Relaxed structures: P-4m2 InGaSb2(001) [zincblende (100)] on P42/mnm FeF2(001)

2 cells of InGaSb2(001) on 2 of FeF2(001), with [110] along [110]; the film is strained by +3.9% and +3.9% in the plane and −3.9% along its normal. The learned potential PET-MAD placed the film on the substrate, for up to three pairs of terminations. DFT then relaxed up to 6 Å on each side of the interface, with the rest of the substrate held and the rest of the film rigid, and the same atoms of each slab alone.

The interface (56 F, 28 Fe, 8 Ga, 8 In and 16 Sb atoms), relaxed in r2SCAN+rVV10:
116
Lattice="4.6183 4.6183 0 -4.6183 4.6183 0 0 0 60.48" pbc="T T F"
F -3.61 3.615 7.566
F 1.008 3.615 7.566
F -1.007 5.621 7.565
F 3.611 5.621 7.565
Fe -2.307 2.31 7.782
Fe -2.307 6.928 7.782
Fe 0 0.001 9.059
Fe 0 4.619 9.059
F 1.37 1.374 9.258
F -1.369 3.243 9.259
F 1.37 5.992 9.258
F -1.369 7.861 9.259
F -0.905 0.908 10.746
F -3.709 3.716 10.745
F 0.909 3.716 10.745
F -0.905 5.527 10.746
Fe -2.31 2.31 10.821
Fe 2.308 2.31 10.821
Fe 0 0 12.343
F 1.391 1.391 12.343
F -1.391 3.227 12.343
F 3.227 3.227 12.343
Fe 0 4.618 12.343
F 1.391 6.01 12.343
F -0.918 0.918 14.009
Fe -2.309 2.309 14.009
Fe 2.309 2.309 14.009
F -3.7 3.7 14.009
F 0.918 3.7 14.009
F -0.918 5.536 14.009
Fe 0 0 15.674
F 1.391 1.391 15.674
F -1.391 3.227 15.674
F 3.227 3.227 15.674
Fe 0 4.618 15.674
F 1.391 6.01 15.674
F -0.918 0.918 17.339
Fe -2.309 2.309 17.339
Fe 2.309 2.309 17.339
F -3.7 3.7 17.339
F 0.918 3.7 17.339
F -0.918 5.536 17.339
Fe 0 0 19.004
F 1.391 1.391 19.004
F -1.391 3.227 19.004
F 3.227 3.227 19.004
Fe 0 4.618 19.004
F 1.391 6.01 19.004
F -0.918 0.918 20.67
Fe -2.309 2.309 20.67
Fe 2.309 2.309 20.67
F -3.7 3.7 20.67
F 0.918 3.7 20.67
F -0.918 5.536 20.67
Fe 0 0 22.335
F 1.391 1.391 22.335
F -1.391 3.227 22.335
F 3.227 3.227 22.335
Fe 0 4.618 22.335
F 1.391 6.01 22.335
F -0.918 0.918 24
Fe -2.309 2.309 24
Fe 2.309 2.309 24
F -3.7 3.7 24
F 0.918 3.7 24
F -0.918 5.536 24
F 1.302 1.478 25.65
F -1.309 3.173 25.628
Fe 0.008 4.643 25.644
Fe 0.002 9.227 25.645
F 1.37 6.066 25.677
F -1.368 7.811 25.671
F -1.123 5.417 27.235
Fe -2.205 2.325 27.323
Fe 2.212 2.348 27.341
F -3.508 3.828 27.253
F 0.939 3.844 27.332
F 3.694 5.445 27.318
F -1.15 7.593 28.762
Fe -0.029 4.924 28.89
F 1.381 6.175 28.856
Fe 0.042 9.064 28.906
F 1.083 1.594 29.036
F -1.142 3.166 28.995
Ga -0.106 2.422 30.6
Sb 4.409 4.587 31.549
Sb -0.097 4.891 31.553
In -2.465 4.726 33.106
In 2.151 4.733 33.235
Sb 2.176 2.392 34.795
Sb -2.446 2.451 34.799
Ga -0.135 2.422 36.214
Ga -0.135 7.04 36.214
Sb -0.138 4.732 37.644
Sb 4.48 4.732 37.644
In -2.447 4.729 39.283
In 2.171 4.729 39.283
Sb 2.174 2.42 40.919
Sb 2.174 7.038 40.919
Ga -0.135 2.422 42.351
Ga -0.135 7.04 42.351
Sb -0.138 4.732 43.781
Sb 4.48 4.732 43.781
In -2.447 4.729 45.419
In 2.171 4.729 45.419
Sb 2.174 2.42 47.055
Sb 2.174 7.038 47.055
Ga -0.135 2.422 48.487
Ga -0.135 7.04 48.487
Sb -0.134 4.728 49.893
Sb 4.485 4.737 49.896
In -2.44 4.729 51.551
In 2.175 4.727 51.551
Sb -2.229 2.42 53.273
Sb 1.982 2.421 53.274
Ga -0.123 7.04 53.277

The strained slab of P-4m2 InGaSb2(001) [zincblende (100)] alone (8 Ga, 8 In and 16 Sb atoms), relaxed in r2SCAN+rVV10:
32
Lattice="4.6183 4.6183 0 -4.6183 4.6183 0 0 0 35.84" pbc="T T F"
Ga -0.137 2.416 7
Sb 4.481 4.522 6.964
Sb -0.137 4.929 6.967
In -2.447 4.725 8.716
In 2.173 4.725 8.716
Sb 2.177 2.416 10.368
Sb 2.165 7.033 10.368
Ga -0.138 2.412 11.785
Ga -0.138 7.03 11.785
Sb -0.141 4.721 13.215
Sb 4.478 4.721 13.215
In -2.45 4.718 14.853
In 2.168 4.718 14.853
Sb 2.171 2.409 16.489
Sb 2.171 7.027 16.489
Ga -0.138 2.412 17.921
Ga -0.138 7.03 17.921
Sb -0.141 4.721 19.351
Sb 4.478 4.721 19.351
In -2.45 4.718 20.989
In 2.168 4.718 20.989
Sb 2.171 2.409 22.625
Sb 2.171 7.027 22.625
Ga -0.138 2.412 24.057
Ga -0.138 7.03 24.057
Sb -0.136 4.717 25.463
Sb 4.482 4.727 25.466
In -2.442 4.718 27.121
In 2.172 4.716 27.121
Sb -2.231 2.409 28.843
Sb 1.979 2.41 28.844
Ga -0.126 7.029 28.848

The interface (56 F, 28 Fe, 8 Ga, 8 In and 16 Sb atoms), relaxed in r2SCAN+rVV10:
116
Lattice="4.6183 4.6183 0 -4.6183 4.6183 0 0 0 60.48" pbc="T T F"
F -3.61 3.615 7.668
F 1.008 3.615 7.668
F -1.007 5.621 7.667
F 3.611 5.621 7.667
Fe -2.307 2.31 7.884
Fe -2.307 6.928 7.884
Fe 0 0.001 9.162
Fe 0 4.619 9.162
F 1.37 1.374 9.36
F -1.369 3.243 9.361
F 1.37 5.992 9.36
F -1.369 7.861 9.361
F -0.905 0.908 10.849
F -3.709 3.716 10.848
F 0.909 3.716 10.848
F -0.905 5.527 10.849
Fe -2.31 2.31 10.924
Fe 2.308 2.31 10.924
Fe 0 0 12.446
F 1.391 1.391 12.446
F -1.391 3.227 12.446
F 3.227 3.227 12.446
Fe 0 4.618 12.446
F 1.391 6.01 12.446
F -0.918 0.918 14.111
Fe -2.309 2.309 14.111
Fe 2.309 2.309 14.111
F -3.7 3.7 14.111
F 0.918 3.7 14.111
F -0.918 5.536 14.111
Fe 0 0 15.776
F 1.391 1.391 15.776
F -1.391 3.227 15.776
F 3.227 3.227 15.776
Fe 0 4.618 15.776
F 1.391 6.01 15.776
F -0.918 0.918 17.441
Fe -2.309 2.309 17.441
Fe 2.309 2.309 17.441
F -3.7 3.7 17.441
F 0.918 3.7 17.441
F -0.918 5.536 17.441
Fe 0 0 19.107
F 1.391 1.391 19.107
F -1.391 3.227 19.107
F 3.227 3.227 19.107
Fe 0 4.618 19.107
F 1.391 6.01 19.107
F -0.918 0.918 20.772
Fe -2.309 2.309 20.772
Fe 2.309 2.309 20.772
F -3.7 3.7 20.772
F 0.918 3.7 20.772
F -0.918 5.536 20.772
Fe 0 0 22.437
F 1.391 1.391 22.437
F -1.391 3.227 22.437
F 3.227 3.227 22.437
Fe 0 4.618 22.437
F 1.391 6.01 22.437
F -0.918 0.918 24.103
Fe -2.309 2.309 24.103
Fe 2.309 2.309 24.103
F -3.7 3.7 24.103
F 0.918 3.7 24.103
F -0.918 5.536 24.103
F 1.298 1.472 25.742
F -1.309 3.173 25.728
Fe 0.015 4.635 25.743
Fe 4.608 4.614 25.744
F 1.38 6.053 25.768
F -1.385 7.825 25.761
F -3.545 3.798 27.318
F -1.083 5.467 27.297
Fe -2.221 2.328 27.416
Fe 2.215 2.342 27.424
F 0.939 3.831 27.431
F 3.677 5.454 27.409
F 1.382 6.147 28.949
F -1.183 7.634 28.855
F 1.174 1.477 29.035
F -1.244 3.295 28.995
Fe -0.052 4.917 29
Fe 0.048 9.071 29.012
In -0.126 2.426 30.858
Sb -0.149 5.113 31.688
Sb -0.172 8.993 31.694
Ga -2.47 4.726 33.088
Ga 2.139 4.733 33.12
Sb 2.146 2.414 34.517
Sb 2.175 7.046 34.521
In -0.149 2.422 36.147
In -0.149 7.04 36.147
Sb -0.146 4.731 37.783
Sb 4.473 4.731 37.783
Ga -2.455 4.734 39.215
Ga 2.164 4.734 39.215
Sb 2.16 2.425 40.645
Sb 2.16 7.043 40.645
In -0.149 2.422 42.283
In -0.149 7.04 42.283
Sb -0.146 4.731 43.919
Sb 4.473 4.731 43.919
Ga -2.455 4.734 45.351
Ga 2.164 4.734 45.351
Sb 2.16 2.425 46.781
Sb 2.16 7.043 46.781
In -0.149 2.422 48.42
In -0.149 7.04 48.42
Sb 4.474 4.712 50.051
Sb -0.145 4.75 50.052
Ga -2.456 4.731 51.521
Ga 2.166 4.73 51.52
Sb -2.063 2.423 53.018
Sb 1.786 2.426 53.015
In -0.139 7.038 53.073

The strained slab of P-4m2 InGaSb2(001) [zincblende (100)] alone (8 Ga, 8 In and 16 Sb atoms), relaxed in r2SCAN+rVV10:
32
Lattice="4.6183 4.6183 0 -4.6183 4.6183 0 0 0 35.84" pbc="T T F"
In -0.15 2.428 6.949
Sb -0.152 5.115 7.161
Sb -0.151 8.977 7.162
Ga -2.46 4.735 8.688
Ga 2.158 4.735 8.686
Sb 2.152 2.425 10.152
Sb 2.166 7.043 10.152
In -0.15 2.419 11.778
In -0.15 7.037 11.778
Sb -0.147 4.728 13.413
Sb 4.471 4.728 13.413
Ga -2.456 4.731 14.845
Ga 2.163 4.731 14.845
Sb 2.159 2.422 16.276
Sb 2.159 7.04 16.276
In -0.15 2.419 17.914
In -0.15 7.037 17.914
Sb -0.147 4.728 19.55
Sb 4.471 4.728 19.55
Ga -2.456 4.731 20.982
Ga 2.163 4.731 20.982
Sb 2.159 2.422 22.412
Sb 2.159 7.04 22.412
In -0.15 2.419 24.05
In -0.15 7.037 24.05
Sb -0.147 4.747 25.683
Sb 4.473 4.709 25.682
Ga -2.457 4.729 27.151
Ga 2.164 4.727 27.151
Sb -2.064 2.42 28.648
Sb 1.785 2.423 28.645
In -0.14 7.035 28.704
